Relaxed point defects in Sr3PdO4 (P2/m)

Each is one defect in a periodic cell, named by the atoms that it adds and removes. Nearby atoms may have rearranged, and its site needn't be the most stable one. Unless it was free, the lattice is the bulk crystal's, which may come from another functional.

One O vacancy (O63Pd16Sr48, charge +2), relaxed in r2SCAN:
127
Lattice="7.1283 -7.8012 0.0118 7.1283 7.8012 0.0118 -0.0649 0 18.1681" pbc="T T T"
Sr 5.343 -5.847 0.014
Sr 8.911 -1.947 0.016
O 10.686 0 0.018
Sr 8.911 1.948 0.015
Sr 5.343 5.848 0.014
O 3.317 -1.949 2.031
O 6.88 -1.949 2.046
O 3.318 1.95 2.032
O 6.88 1.95 2.046
O 6.889 -5.85 2.062
Pd 3.613 -3.898 2.065
Pd 7.179 -3.897 2.072
O 10.455 -1.95 2.065
Pd 0.051 0.001 2.05
Pd 3.607 0 2.068
Pd 7.178 0.001 2.072
Pd 10.749 0.001 2.082
O 10.455 1.951 2.065
Pd 3.613 3.899 2.065
Pd 7.179 3.898 2.072
O 6.889 5.851 2.062
Sr 8.851 -5.839 3.923
Sr 12.403 -1.962 3.934
Sr 5.284 -1.938 3.938
Sr 8.845 -1.943 3.946
Sr 5.284 1.939 3.938
Sr 8.845 1.944 3.946
Sr 12.403 1.963 3.934
Sr 8.851 5.84 3.923
O 3.577 -3.892 4.109
O 7.143 -3.898 4.118
O 0.018 0.001 4.094
O 3.562 0 4.115
O 7.141 0 4.117
O 10.723 0 4.129
O 3.577 3.894 4.11
O 7.143 3.899 4.118
Sr 14.215 0.001 6.412
Sr 7.094 -3.891 6.54
Sr 10.652 -3.902 6.509
Sr 7.087 0 6.528
Sr 7.093 3.891 6.54
Sr 10.651 3.904 6.508
O 5.357 -5.879 6.599
O 8.839 -5.885 6.609
O 5.304 -1.959 6.569
O 8.896 -1.957 6.573
Sr 3.51 0 6.553
Sr 10.674 0 6.564
O 5.305 1.959 6.568
O 8.896 1.958 6.574
O 5.357 5.879 6.598
O 8.84 5.885 6.61
Sr 5.188 -5.652 9.09
Sr 9.005 -5.648 9.1
O 3.534 -3.899 9.086
O 7.094 -3.913 9.091
Sr 5.342 -1.906 9.095
Sr 8.851 -1.912 9.099
O 3.42 0.001 9.087
O 7.099 0.001 9.091
O 10.768 0.001 9.097
Sr 5.341 1.908 9.095
Sr 8.851 1.912 9.101
O 3.533 3.901 9.086
O 7.095 3.914 9.091
Sr 9.004 5.65 9.101
Sr 5.188 5.652 9.089
O 5.353 -5.881 11.579
O 8.836 -5.881 11.59
Sr 7.103 -3.891 11.643
O 5.295 -1.96 11.619
O 8.888 -1.955 11.624
Sr 3.522 0 11.62
Sr 10.686 0.001 11.632
O 5.296 1.961 11.619
O 8.887 1.957 11.624
Sr 7.102 3.891 11.643
O 5.353 5.884 11.58
O 8.835 5.883 11.59
Sr 3.537 -3.904 11.676
Sr 7.101 0 11.655
Sr 3.538 3.903 11.675
Sr -0.026 0.001 11.776
O 7.049 -3.899 14.068
O 10.615 -3.893 14.077
O 3.47 0.001 14.057
O 7.052 0.001 14.068
O 10.63 0 14.072
O 14.175 0.001 14.093
O 7.049 3.899 14.068
O 10.616 3.894 14.077
Sr 5.347 -1.942 14.243
Sr 5.347 1.944 14.243
Sr 5.341 -5.84 14.265
Sr 1.79 -1.962 14.254
Sr 8.908 -1.939 14.251
Sr 8.909 1.94 14.251
Sr 1.789 1.963 14.254
Sr 5.341 5.841 14.266
O 7.303 -5.85 16.126
Pd 7.013 -3.897 16.115
Pd 10.578 -3.898 16.122
O 3.737 -1.951 16.122
O 7.312 -1.949 16.141
Pd 3.443 0.001 16.104
Pd 7.014 0.001 16.114
Pd 10.585 0.001 16.119
Pd 14.142 0.001 16.137
O 3.736 1.951 16.122
O 7.312 1.95 16.14
Pd 7.013 3.898 16.114
Pd 10.578 3.898 16.122
O 7.303 5.851 16.125
O 10.875 -1.949 16.156
O 10.875 1.95 16.156
O 3.499 -3.9 18.171
O 7.063 -3.908 18.177
Sr 1.72 -1.953 18.161
Sr 5.28 -1.947 18.171
O -0.065 0 18.166
O 3.504 0 18.168
O 7.063 0 18.177
Sr 5.28 1.948 18.171
Sr 1.72 1.954 18.161
O 3.499 3.901 18.172
O 7.063 3.909 18.177

One O vacancy (O63Pd16Sr48, charge +1, atomic moments summing to 0.2 μB), loosely relaxed in r2SCAN:
127
Lattice="7.1283 -7.8012 0.0118 7.1283 7.8012 0.0118 -0.0649 0 18.1681" pbc="T T T"
Sr 5.345 -5.849 0.013
Sr 8.911 -1.949 0.016
O 10.684 0.001 0.019
Sr 8.911 1.949 0.016
Sr 5.345 5.85 0.013
O 3.316 -1.949 2.033
O 6.88 -1.949 2.043
O 3.316 1.95 2.033
O 6.88 1.95 2.043
O 6.887 -5.85 2.061
Pd 3.615 -3.898 2.069
Pd 7.18 -3.898 2.077
O 10.453 -1.95 2.063
Pd 0.052 0 2.062
Pd 3.61 0.001 2.071
Pd 7.179 0.001 2.076
Pd 10.748 0.001 2.085
O 10.453 1.951 2.063
Pd 3.615 3.899 2.069
Pd 7.18 3.898 2.076
O 6.887 5.851 2.062
Sr 8.852 -5.843 3.942
Sr 5.286 -1.943 3.946
Sr 5.286 1.944 3.946
Sr 8.852 5.844 3.942
Sr 12.406 -1.958 3.951
Sr 8.848 -1.946 3.955
Sr 8.848 1.947 3.956
Sr 12.406 1.959 3.951
O 3.579 -3.894 4.112
O 7.144 -3.896 4.121
O 0.017 0.001 4.107
O 3.571 0 4.116
O 7.142 0.001 4.12
O 10.715 0.001 4.131
O 3.579 3.895 4.112
O 7.143 3.897 4.121
Sr 10.655 -3.901 6.535
Sr 7.09 0 6.547
Sr 14.222 0 6.491
Sr 10.655 3.902 6.534
O 5.336 -5.86 6.567
O 8.87 -5.859 6.573
Sr 7.095 -3.893 6.555
O 5.314 -1.955 6.554
O 8.891 -1.952 6.559
Sr 3.521 0.001 6.562
Sr 10.665 0.001 6.574
O 5.315 1.955 6.553
O 8.891 1.954 6.561
Sr 7.094 3.894 6.555
O 5.336 5.861 6.566
O 8.87 5.86 6.574
Sr 5.229 -5.72 9.089
Sr 8.962 -5.718 9.095
O 3.533 -3.899 9.089
O 7.094 -3.9 9.096
Sr 5.334 -1.919 9.088
Sr 8.858 -1.923 9.093
O 3.5 0.001 9.092
O 7.098 0.001 9.096
O 10.689 0 9.102
Sr 5.334 1.92 9.086
Sr 8.859 1.924 9.095
O 3.533 3.901 9.091
O 7.094 3.901 9.097
Sr 5.23 5.721 9.087
Sr 8.962 5.719 9.095
O 5.324 -5.857 11.612
O 8.856 -5.861 11.617
Sr 7.101 -3.892 11.637
O 5.3 -1.955 11.623
O 8.879 -1.952 11.628
Sr 3.529 0.001 11.62
Sr 7.1 0 11.644
Sr 10.674 0.002 11.631
O 5.301 1.956 11.622
O 8.877 1.953 11.63
Sr 7.1 3.894 11.637
O 5.322 5.859 11.611
O 8.857 5.862 11.618
Sr 3.535 -3.903 11.655
Sr -0.031 0 11.696
Sr 3.535 3.902 11.657
O 7.048 -3.897 14.068
O 10.613 -3.894 14.076
O 3.477 0.001 14.058
O 7.05 0.001 14.068
O 10.622 0 14.073
O 14.175 0.001 14.081
O 7.049 3.898 14.068
O 10.613 3.895 14.076
Sr 5.34 -5.843 14.245
Sr 1.787 -1.958 14.234
Sr 5.344 -1.946 14.23
Sr 8.906 -1.943 14.238
Sr 5.344 1.947 14.229
Sr 8.906 1.944 14.238
Sr 1.787 1.959 14.234
Sr 5.34 5.843 14.245
O 7.306 -5.85 16.126
Pd 7.013 -3.898 16.111
Pd 10.577 -3.898 16.119
O 3.74 -1.951 16.124
O 7.312 -1.949 16.143
Pd 3.445 0.001 16.103
Pd 7.013 0.001 16.111
Pd 10.583 0 16.117
Pd 14.14 0.001 16.125
O 3.74 1.952 16.124
O 7.312 1.95 16.144
Pd 7.013 3.899 16.111
Pd 10.577 3.899 16.118
O 7.306 5.851 16.125
O 10.876 -1.949 16.155
O 10.876 1.95 16.155
O 3.498 -3.9 18.172
O 7.063 -3.912 18.178
Sr 1.718 -1.951 18.162
Sr 5.28 -1.949 18.172
O -0.066 0 18.166
O 3.506 0.001 18.169
O 7.063 0 18.178
Sr 5.28 1.949 18.171
Sr 1.718 1.952 18.163
O 3.499 3.901 18.172
O 7.063 3.913 18.178

One Sr vacancy (O64Pd16Sr47, charge -2), relaxed in r2SCAN:
127
Lattice="7.1283 -7.8012 0.0118 7.1283 7.8012 0.0118 -0.0649 0 18.1681" pbc="T T T"
O 10.677 -3.863 0.018
O 3.55 -0.035 0.006
O 7.121 0.01 0.013
Sr 5.337 1.951 0.035
O 7.121 3.891 0.013
O 6.883 -5.851 2
O 3.422 1.95 1.959
Pd 3.614 -3.904 2.082
Pd 7.16 -3.895 2.082
O 3.296 -1.957 2.051
O 6.866 -1.946 2.056
O 10.423 -1.944 2.064
Pd 0.032 -0.007 2.071
Pd 3.626 -0.014 2.083
Pd 7.185 -0.001 2.093
Pd 10.742 0.003 2.094
O 6.892 1.95 2.072
O 10.433 1.95 2.064
Pd 3.626 3.915 2.083
Pd 7.183 3.901 2.093
O 6.866 5.846 2.055
Sr 8.87 -5.851 3.908
Sr 5.288 -1.954 4.005
Sr 8.849 -1.964 3.999
Sr 12.416 -1.946 4.017
Sr 5.29 1.95 3.989
Sr 12.439 1.95 3.989
Sr 8.857 1.951 3.999
Sr 8.849 5.863 3.999
O 3.583 -3.906 4.124
O 7.134 -3.905 4.121
O 0.007 0.004 4.109
O 3.592 0 4.118
O 7.153 -0.003 4.134
O 10.71 0.005 4.136
O 3.593 3.9 4.118
O 7.152 3.903 4.134
O 1.768 1.949 6.294
O 5.344 -5.848 6.548
O 5.331 -1.957 6.512
O 8.892 -1.951 6.547
O 1.763 -1.945 6.534
O 8.893 1.947 6.537
O 5.332 5.852 6.511
Sr 7.161 -7.731 6.629
Sr 7.167 -3.971 6.629
Sr 10.596 -3.968 6.635
Sr 3.551 -3.89 6.595
Sr 7.075 -0.014 6.603
Sr 10.688 -0.011 6.607
Sr 3.472 0.069 6.623
O 5.31 1.952 6.551
Sr 7.083 3.914 6.603
Sr 5.473 -5.855 9.091
O 6.975 -3.743 9.095
O 10.785 -3.741 9.099
Sr 8.879 -2.014 9.097
Sr 1.75 -1.894 9.085
Sr 5.314 -1.946 9.091
Sr 12.441 -1.946 9.103
O 3.647 -0.157 9.087
O 7.115 0.024 9.094
O 10.641 0.025 9.099
Sr 5.155 1.946 9.092
Sr 8.877 1.956 9.097
O 7.107 3.878 9.094
O 10.65 3.876 9.099
O 6.977 7.64 9.095
Sr 0.026 0.068 11.547
O 5.317 -5.847 11.632
Sr 7.16 -3.969 11.559
Sr 3.545 -3.886 11.579
O 8.864 -1.95 11.648
O 1.736 -1.944 11.636
Sr 7.069 -0.01 11.587
Sr 10.682 -0.014 11.591
Sr 3.466 0.07 11.553
O 5.283 1.953 11.635
Sr 3.462 3.832 11.553
Sr 7.076 3.911 11.587
O 5.297 -1.949 11.671
O 8.865 1.947 11.656
O 5.298 5.844 11.671
O 8.861 -5.852 11.885
O 7.035 -3.9 14.064
O 10.622 -3.905 14.073
O 3.494 0.005 14.061
O 7.045 0.006 14.058
O 10.604 -0.002 14.06
O 14.163 0 14.075
O 7.045 3.895 14.058
O 10.603 3.903 14.059
Sr 5.339 -5.851 14.194
Sr 8.908 -1.963 14.195
Sr 1.779 -1.937 14.183
Sr 5.34 -1.946 14.177
Sr 5.318 1.95 14.204
Sr 8.898 1.951 14.195
Sr 5.34 5.847 14.177
Sr 1.758 1.95 14.272
Pd 7.002 -3.887 16.099
Pd 10.596 -3.894 16.111
O 3.763 -1.954 16.126
O 7.333 -1.944 16.13
O 10.89 -1.945 16.137
Pd 3.469 -0.006 16.099
Pd 7.014 0.003 16.099
Pd 10.572 0 16.1
Pd 14.13 -0.014 16.11
O 7.323 1.95 16.129
O 10.864 1.951 16.122
Pd 7.014 3.897 16.099
Pd 10.572 3.902 16.1
O 7.332 5.844 16.131
O 7.206 -5.851 16.222
O 3.744 1.951 16.182
Sr 5.291 -5.852 18.146
O 3.509 -3.91 18.168
O 7.079 -3.865 18.175
Sr 5.282 -1.95 18.175
Sr 8.845 -1.946 18.181
O 10.637 0.009 18.18
Sr 1.718 1.95 18.169
Sr 8.846 1.951 18.18
Sr 8.847 5.846 18.181
Sr 5.282 5.851 18.174
O 7.081 7.765 18.175

One Pd vacancy (O64Pd15Sr48, charge -2), relaxed in r2SCAN:
127
Lattice="7.1283 -7.8012 0.0118 7.1283 7.8012 0.0118 -0.0649 0 18.1681" pbc="T T T"
O 10.437 -3.982 0.025
Sr 5.242 -1.97 0.033
Sr 8.799 -1.988 0.045
O 3.383 0.001 0.019
O 10.454 0.001 0.025
Sr 5.24 1.969 0.034
Sr 8.798 1.986 0.046
O 10.438 3.977 0.024
Sr 8.723 -5.942 0.127
Sr 12.44 -1.88 0.101
Sr 12.438 1.879 0.101
Sr 8.725 5.94 0.125
O 7.059 -5.902 2.041
O 6.939 -1.955 2.026
O 10.468 -1.953 1.974
O 6.934 1.954 2.027
O 10.464 1.952 1.977
O 7.062 5.901 2.04
Pd 7.102 -3.954 2.072
Pd 3.615 -3.901 2.066
O 3.348 -1.945 2.075
Pd 3.654 0 2.073
Pd 7.123 0 2.074
Pd 10.677 0 2.078
O 3.345 1.944 2.08
Pd 3.614 3.9 2.067
Pd 7.103 3.952 2.073
Sr 8.763 -5.973 3.903
Sr 5.3 -1.986 3.938
Sr 8.868 -1.987 3.92
Sr 12.542 -1.833 3.916
Sr 12.54 1.833 3.919
Sr 5.299 1.984 3.937
Sr 8.867 1.985 3.922
Sr 8.765 5.972 3.902
O 3.628 -3.945 4.098
O 7.147 -3.94 4.122
O 3.628 -0.001 4.112
O 7.161 -0.001 4.114
O 10.695 -0.001 4.11
O 3.629 3.945 4.099
O 7.147 3.94 4.123
O -0.015 -0.001 4.364
Sr 3.556 -3.909 6.517
Sr 7.116 -3.931 6.548
O 5.346 -1.948 6.546
O 8.896 -1.949 6.546
Sr 3.532 -0.002 6.546
Sr 7.118 0.002 6.541
Sr 10.698 -0.002 6.545
O 5.341 1.949 6.542
O 8.899 1.949 6.547
Sr 3.554 3.911 6.521
O 5.32 -5.835 6.6
O 1.792 -1.973 6.582
O 1.793 1.972 6.583
Sr 7.116 3.928 6.551
O 5.322 5.833 6.597
Sr -0.02 -0.001 6.651
Sr 5.33 -5.844 9.106
O 3.554 -3.906 9.093
O 7.12 -3.897 9.1
Sr 1.787 -1.963 9.089
Sr 5.337 -1.956 9.08
Sr 8.905 -1.952 9.086
O 3.561 0 9.093
O 7.119 -0.001 9.09
O 10.675 -0.001 9.1
Sr 8.905 1.95 9.087
Sr 1.788 1.963 9.091
Sr 5.338 1.954 9.074
O 3.556 3.905 9.096
O 7.12 3.895 9.104
Sr 5.332 5.844 9.102
O -0.007 0.001 9.155
O 5.323 -5.838 11.64
Sr 3.567 -3.904 11.63
Sr 7.132 -3.901 11.631
O 1.789 -1.968 11.626
O 5.34 -1.947 11.627
O 8.9 -1.946 11.639
Sr 0.003 0 11.616
Sr 3.565 -0.002 11.627
Sr 7.134 0 11.627
Sr 10.696 0 11.639
O 5.338 1.947 11.623
O 8.901 1.946 11.639
O 1.791 1.966 11.627
Sr 3.565 3.904 11.633
Sr 7.131 3.899 11.634
O 5.324 5.837 11.637
O -0.017 -0.001 13.973
O 3.534 -3.92 14.07
O 7.099 -3.9 14.059
O 3.543 0 14.064
O 7.101 -0.001 14.064
O 10.65 -0.001 14.082
O 3.534 3.919 14.071
O 7.1 3.899 14.06
Sr 5.377 -5.859 14.248
Sr 5.386 -1.956 14.232
Sr 1.817 -1.941 14.237
Sr 1.817 1.94 14.237
Sr 5.388 1.955 14.229
Sr 5.375 5.858 14.248
Sr 8.937 -1.954 14.261
Sr 8.937 1.952 14.26
O 7.327 -5.853 16.092
Pd 7.007 -3.914 16.115
Pd 10.583 -3.905 16.148
O 3.785 -1.95 16.073
O 7.302 -1.954 16.122
Pd 3.476 0 16.125
Pd 7.013 -0.001 16.123
Pd 10.571 -0.001 16.143
Pd 14.111 -0.001 16.067
O 3.787 1.949 16.07
O 7.303 1.953 16.121
Pd 7.007 3.912 16.116
Pd 10.583 3.904 16.147
O 7.326 5.852 16.093
O 10.894 -1.952 16.174
O 10.896 1.951 16.17
O 13.996 -0.001 18.023
O 6.83 -3.919 18.169
O 6.835 0 18.175
O 6.831 3.917 18.17

One interstitial O atom (O65Pd16Sr48, charge -2), relaxed in r2SCAN:
129
Lattice="7.1283 -7.8012 0.0118 7.1283 7.8012 0.0118 -0.0649 0 18.1681" pbc="T T T"
Sr 8.846 -5.851 0.05
Sr 12.386 -1.955 0.032
Sr 5.257 -1.949 0.02
O 6.964 0.005 0.019
O 6.963 3.89 0.02
Sr 5.274 1.947 0.057
Sr 8.835 1.949 0.058
O 6.972 -5.852 1.9
O 3.269 -1.954 1.974
O 6.861 -1.954 2.03
O 10.398 -1.951 1.984
O 3.446 1.948 2.017
O 6.865 5.851 2.029
Pd 3.587 -3.891 2.056
Pd 7.157 -3.902 2.084
Pd 0.03 0 2.073
Pd 3.628 -0.024 2.059
Pd 7.171 -0.01 2.093
Pd 10.715 -0.014 2.066
O 6.911 1.948 2.081
O 10.463 1.948 2.066
Pd 3.629 3.921 2.059
Pd 7.17 3.906 2.092
Sr 1.792 1.951 3.937
Sr 12.42 1.95 3.943
Sr 5.32 -1.986 3.999
Sr 8.869 -1.977 3.992
Sr 12.45 -1.918 4.011
Sr 5.303 1.947 3.997
Sr 8.875 1.951 4
Sr 8.866 5.872 3.991
O 3.573 -3.86 4.078
O 7.169 -3.932 4.116
O 3.651 -0.054 4.082
O 0.041 0.031 4.106
O 7.18 -0.019 4.126
O 10.7 -0.042 4.09
O 7.176 3.916 4.125
O 3.653 3.95 4.081
O 2.178 1.948 6.279
O 12.101 1.946 6.305
O 1.796 -1.957 6.517
O 5.342 -1.944 6.529
O 8.92 -1.944 6.531
Sr 3.574 -0.003 6.549
O 8.837 1.948 6.549
O 5.435 1.951 6.545
Sr 3.576 3.903 6.546
O 5.343 5.841 6.527
Sr 7.124 -0.003 6.585
Sr 10.672 0.005 6.557
Sr 7.127 3.906 6.583
Sr 10.672 3.891 6.554
Sr 7.125 -7.74 6.674
Sr 7.124 -3.95 6.669
O 7.138 -5.844 7.938
O 3.543 -3.91 9.092
Sr 1.796 -1.995 9.084
Sr 5.31 -1.906 9.094
Sr 8.926 -1.908 9.1
O 3.567 0.005 9.097
O 10.669 0.009 9.107
O 7.121 0.071 9.106
Sr 1.871 1.946 9.098
Sr 12.388 1.95 9.104
Sr 5.352 1.951 9.085
Sr 8.895 1.952 9.091
O 7.119 3.832 9.104
O 3.569 3.892 9.095
Sr 5.311 5.806 9.09
O 7.114 -3.42 9.26
O 7.116 7.329 9.26
Sr 3.567 -3.891 11.61
Sr 7.117 -3.867 11.593
Sr -0.007 -0.031 11.584
Sr 3.54 -0.008 11.617
Sr 7.117 -0.002 11.613
Sr 10.696 -0.012 11.625
Sr 3.544 3.908 11.614
Sr 7.118 3.899 11.611
O 5.326 -5.851 11.668
O 1.788 -1.992 11.689
O 5.293 -1.908 11.699
O 8.918 -1.906 11.701
O 5.315 1.949 11.658
O 8.895 1.946 11.662
O 1.756 1.95 11.673
O 5.298 5.808 11.697
O 7.071 -3.905 14.075
O 3.501 0.008 14.066
O 7.068 0.011 14.072
O 10.637 -0.004 14.071
O 14.2 -0.001 14.087
O 3.501 3.887 14.065
O 7.067 3.886 14.073
O 10.638 3.901 14.07
Sr 5.373 -5.853 14.196
Sr 1.787 -1.957 14.218
Sr 5.344 -1.948 14.229
Sr 8.916 -1.948 14.23
Sr 1.779 1.948 14.212
Sr 5.355 1.948 14.213
Sr 8.931 1.95 14.216
Sr 5.342 5.844 14.229
Pd 7.004 -3.901 16.115
Pd 10.573 -3.912 16.118
O 3.712 -1.951 16.133
O 10.84 -1.953 16.144
O 7.28 -1.945 16.112
Pd 3.444 0.008 16.106
Pd 7.005 0.011 16.117
Pd 10.573 0.006 16.11
Pd 14.132 -0.004 16.128
O 3.789 1.948 16.14
O 7.36 1.948 16.136
O 10.907 1.949 16.095
Pd 7.004 3.885 16.117
Pd 10.572 3.892 16.11
O 7.278 5.841 16.113
O 7.314 -5.853 16.167
O 6.894 -3.854 18.177
O 10.453 -3.909 18.176
Sr 8.753 -1.952 18.177
O 3.323 0.005 18.165
O 10.466 0.029 18.168
O 14.022 -0.047 18.19
Sr 12.347 1.95 18.181
O 10.465 3.87 18.168
Sr 8.751 5.848 18.179

One interstitial O atom (O65Pd16Sr48, charge -1, atomic moments summing to 0.9 μB), loosely relaxed in r2SCAN:
129
Lattice="7.1283 -7.8012 0.0118 7.1283 7.8012 0.0118 -0.0649 0 18.1681" pbc="T T T"
O 6.957 -3.917 0.026
O 10.514 -3.943 0.02
Sr 5.277 -1.953 0.025
Sr 8.84 -1.955 0.026
Sr 12.405 -1.953 0.037
O 3.386 0.041 0.009
O 6.953 0.013 0.019
O 10.517 0.02 0.018
O 14.085 0.014 0.038
Sr 5.263 1.95 0.032
Sr 8.827 1.948 0.047
O 6.954 3.884 0.018
O 10.516 3.879 0.018
Sr 8.839 5.856 0.027
Sr 8.812 -5.852 0.073
Sr 12.388 1.95 0.058
O 6.931 -1.952 2
O 10.493 -1.954 1.985
O 3.364 -1.949 1.973
O 6.929 5.851 2.001
O 6.837 -5.851 2.072
Pd 3.617 -3.904 2.07
Pd 7.176 -3.91 2.096
Pd 0.047 0.008 2.083
Pd 3.607 0.008 2.073
Pd 7.177 0.004 2.083
Pd 10.744 0.001 2.081
O 3.261 1.949 2.126
O 6.854 1.95 2.063
O 10.439 1.949 2.067
Pd 3.609 3.89 2.072
Pd 7.175 3.895 2.082
Sr 5.322 -1.945 3.94
Sr 8.9 -1.941 3.945
Sr 8.898 5.842 3.943
Sr 12.449 -1.957 3.955
Sr 8.862 1.949 3.99
Sr 5.271 1.95 3.99
Sr 8.851 -5.852 4.099
O 3.603 -3.874 4.102
O 7.175 -3.872 4.13
O 0.046 -0.028 4.118
O 3.622 -0.039 4.104
O 7.177 -0.009 4.119
O 10.732 -0.026 4.113
Sr 12.415 1.951 4.055
O 3.622 3.938 4.103
O 7.177 3.909 4.118
O 1.798 -1.984 6.53
O 5.343 -1.92 6.536
O 8.924 -1.922 6.545
O 2.271 1.949 6.489
O 5.457 1.95 6.542
O 11.993 1.948 6.511
O 5.346 5.82 6.541
Sr 3.509 -3.86 6.57
Sr 7.125 -3.656 6.58
Sr 3.614 -0.029 6.573
Sr 7.127 0.044 6.584
Sr 10.631 -0.045 6.578
O 8.83 1.95 6.551
Sr 3.615 3.928 6.569
Sr 7.126 3.855 6.582
Sr 7.132 7.552 6.579
O 7.02 -5.854 7.173
Sr 8.803 -5.853 8.948
Sr 5.396 -5.846 8.988
O 3.559 -3.894 9.102
Sr 1.782 -1.97 9.125
Sr 5.337 -1.929 9.129
Sr 8.917 -1.928 9.14
O 3.554 -0.012 9.104
O 7.122 0.028 9.113
O 10.691 -0.004 9.109
Sr 5.302 1.947 9.091
Sr 8.929 1.95 9.106
O 3.554 3.908 9.099
O 7.12 3.87 9.111
Sr 5.336 5.828 9.136
O 7.133 -3.671 9.182
O 7.128 7.574 9.179
O 5.341 -5.854 11.64
Sr 3.576 -3.916 11.612
Sr 7.122 -3.901 11.614
Sr -0.004 -0.006 11.6
Sr 3.533 0.018 11.609
Sr 7.119 0.003 11.631
Sr 10.705 0.008 11.62
O 1.75 1.949 11.625
O 5.323 1.951 11.644
Sr 3.53 3.883 11.604
Sr 7.122 3.896 11.63
O 1.777 -1.975 11.664
O 5.314 -1.931 11.668
O 8.901 -1.927 11.679
O 8.896 1.947 11.658
O 5.316 5.826 11.672
O 3.518 -3.902 14.067
O 7.073 -3.898 14.08
O 10.63 -3.903 14.077
O 3.5 -0.001 14.067
O 7.076 0.001 14.078
O 10.645 -0.001 14.078
O 7.073 3.896 14.078
O 7.073 7.795 14.079
Sr 5.373 -5.852 14.219
Sr 1.786 -1.958 14.222
Sr 5.345 -1.944 14.23
Sr 8.915 -1.946 14.236
Sr 1.792 1.949 14.212
Sr 5.365 1.947 14.212
Sr 8.932 1.949 14.228
Sr 5.345 5.842 14.231
O 7.341 -5.853 16.132
Pd 7.013 -3.908 16.124
Pd 10.573 -3.912 16.122
O 7.293 -1.952 16.142
O 3.725 -1.949 16.142
Pd 3.444 0.009 16.112
Pd 7.013 0.004 16.121
Pd 10.584 0.004 16.123
Pd 14.141 0.004 16.135
O 3.781 1.949 16.103
O 7.338 1.949 16.129
O 10.907 1.949 16.126
Pd 7.014 3.893 16.121
Pd 10.583 3.894 16.124
O 7.294 5.848 16.142
O 10.854 -1.954 16.154

One interstitial Sr atom (O64Pd16Sr49, charge +2), loosely relaxed in r2SCAN:
129
Lattice="7.1283 -7.8012 0.0118 7.1283 7.8012 0.0118 -0.0649 0 18.1681" pbc="T T T"
O 7.065 -3.902 0.019
O 10.647 -3.809 0.019
O 6.998 -0.007 0.033
O 10.604 -0.034 0.034
O 14.214 -0.008 0.043
Sr 8.941 1.924 0.039
O 7.047 3.947 0.018
Sr 8.887 -1.912 0.062
Sr 1.742 -0.001 1.78
O 3.386 -1.891 2.04
O 3.387 1.901 2.024
O 7.339 1.986 2.02
O 10.897 1.969 2.026
O 7.242 -5.903 2.071
Pd 3.582 -3.856 2.084
Pd 7.021 -3.936 2.098
O 7.293 -1.967 2.069
Pd 4.265 0.006 2.075
Pd 7.068 0.015 2.1
Pd 10.656 0.013 2.104
Pd 13.508 0.008 2.129
Pd 3.582 3.862 2.079
Pd 7.018 3.944 2.097
O 7.227 5.914 2.099
O 10.815 -1.956 2.16
Sr 5.387 -1.982 4.041
Sr 8.927 -1.929 3.977
Sr 8.927 1.949 3.969
Sr 5.383 1.995 4.043
Sr 5.311 -5.79 4.056
Sr 8.895 -5.682 4.114
O 3.56 -3.871 4.136
O 7.099 -3.909 4.148
O 3.671 0.008 4.091
O 7.127 0.021 4.135
O 10.651 0.033 4.14
O 14.102 0.012 4.128
O 3.565 3.859 4.135
O 7.102 3.908 4.148
Sr 8.895 5.686 4.119
Sr 5.312 5.801 4.066
Sr 7.098 -7.794 6.601
O 5.318 -5.833 6.58
O 8.886 -5.837 6.565
Sr 7.101 -3.861 6.634
Sr 10.681 -3.87 6.638
O 1.759 -1.951 6.555
O 5.328 -1.951 6.558
O 8.892 -1.952 6.56
Sr 3.555 0.007 6.579
Sr 7.123 0.004 6.589
Sr 10.666 0.006 6.604
O 5.33 1.964 6.558
O 8.891 1.965 6.556
Sr 7.103 3.876 6.636
Sr 10.683 3.884 6.639
O 5.32 5.846 6.58
O 7.097 -7.793 9.099
Sr 5.317 -5.848 9.126
Sr 8.878 -5.845 9.124
O 3.532 -3.889 9.104
O 7.096 -3.887 9.114
O 10.659 -3.899 9.118
Sr 1.747 -1.943 9.115
Sr 5.32 -1.93 9.124
Sr 8.882 -1.936 9.13
Sr 12.447 -1.94 9.132
O 3.53 0.005 9.085
O 7.103 0.008 9.102
O 10.656 0.007 9.113
Sr 5.314 1.942 9.124
Sr 8.886 1.949 9.13
O 7.096 3.896 9.115
Sr 7.093 -7.792 11.627
O 5.303 -5.848 11.647
Sr 3.53 -3.901 11.618
Sr 7.094 -3.886 11.63
Sr 10.659 -3.89 11.632
O 1.736 -1.941 11.641
O 12.432 -1.94 11.649
Sr 3.534 0.008 11.618
Sr 7.098 0.006 11.632
Sr 10.653 0.009 11.64
Sr 7.094 3.897 11.63
O 8.864 -5.847 11.652
O 5.299 -1.938 11.653
O 8.866 -1.941 11.66
O 5.298 1.951 11.651
O 8.864 1.954 11.657
O 7.038 -3.867 14.073
O 10.613 -3.898 14.072
O 3.483 0.015 14.071
O 7.047 0.012 14.084
O 10.606 0.013 14.082
O 14.188 0.015 14.092
O 7.04 3.868 14.072
O 10.613 3.896 14.069
Sr 5.327 -5.854 14.196
Sr 1.768 -1.933 14.175
Sr 5.319 -1.931 14.201
Sr 8.889 -1.938 14.228
Sr 1.756 1.948 14.182
Sr 5.31 1.946 14.204
Sr 8.877 1.951 14.23
Sr 5.347 5.865 14.178
O 7.24 -5.838 16.094
Pd 6.963 -3.877 16.093
Pd 10.606 -3.871 16.089
O 10.906 -1.933 16.112
Pd 3.485 0.01 16.112
Pd 6.999 0.009 16.115
Pd 10.564 0.002 16.109
Pd 14.065 0.005 16.135
Pd 6.965 3.892 16.094
Pd 10.604 3.885 16.085
O 7.244 5.852 16.056
O 3.712 -1.954 16.158
O 7.293 -1.939 16.201
O 10.872 1.943 16.168
O 3.723 1.971 16.196
O 7.293 1.956 16.228
Sr 8.878 -5.574 17.928
Sr 8.862 5.594 17.912
Sr 5.275 -5.816 18.135
Sr 5.308 -1.985 18.122
Sr 5.337 1.999 18.129
Sr 12.367 -1.963 18.162
O 3.385 -0.005 18.167
O 10.605 3.87 18.182
